Relaxed crystal structures

SbTe2 (C2/m), relaxed in r2SCAN+rVV10:
{"group": "C2/m", "cell": {"a": 18.041, "b": 4.333, "c": 13.236, "beta": 127.34}, "sites": [["Sb", "4i", 0.1216, 0, 0.4172], ["Sb", "4i", 0.1918, 0, 0.0754], ["Te", "4i", 0.1588, 0, 0.838], ["Te", "4i", 0.2978, 0, 0.6585], ["Te", "4i", 0.4052, 0, 0.4416], ["Te", "4i", 0.4644, 0, 0.0684]]}

AsTe2 (C2), relaxed in r2SCAN+rVV10:
{"group": "C2", "cell": {"a": 17.405, "b": 4.208, "c": 13.078, "beta": 127.46}, "sites": [["As", "4c", 0.1304, 0.098, 0.4326], ["As", "4c", 0.1918, 0.9827, 0.0642], ["Te", "4c", 0.3031, 0.0396, 0.6547], ["Te", "4c", 0.0991, 0.5284, 0.5642], ["Te", "4c", 0.1599, 0.0601, 0.8417], ["Te", "4c", 0.0391, 0.5564, 0.9339]]}

AsTe2 (C2/m), relaxed in r2SCAN+rVV10:
{"group": "C2/m", "cell": {"a": 4.482, "b": 14.596, "c": 6.647, "beta": 120.15}, "sites": [["As", "4i", 0.1556, 0, 0.7163], ["Te", "8j", 0.8214, 0.1452, 0.7449]]}

AsSe2 (C2/m), relaxed in r2SCAN+rVV10:
{"group": "C2/m", "cell": {"a": 4.423, "b": 13.549, "c": 6.328, "beta": 121.56}, "sites": [["As", "4i", 0.1032, 0, 0.7229], ["Se", "8j", 0.7603, 0.1419, 0.7028]]}

SbSe2 (C2/m), relaxed in r2SCAN+rVV10:
{"group": "C2/m", "cell": {"a": 15.565, "b": 4.072, "c": 5.932, "beta": 109.89}, "sites": [["Sb", "4i", 0.1556, 0, 0.0819], ["Se", "4i", 0.2091, 0, 0.7139], ["Se", "4i", 0.4727, 0, 0.1653]]}

AsSe2 (P21/c), relaxed in r2SCAN+rVV10:
{"group": "P2_1/a", "cell": {"a": 15.48, "b": 4.178, "c": 11.989, "beta": 127.23}, "sites": [["As", "4e", 0.1282, 0.2802, 0.4277], ["As", "4e", 0.1935, 0.2519, 0.0692], ["Se", "4e", 0.0378, 0.6224, 0.9469], ["Se", "4e", 0.0833, 0.641, 0.5467], ["Se", "4e", 0.1541, 0.1161, 0.8476], ["Se", "4e", 0.2036, 0.6536, 0.3483]]}
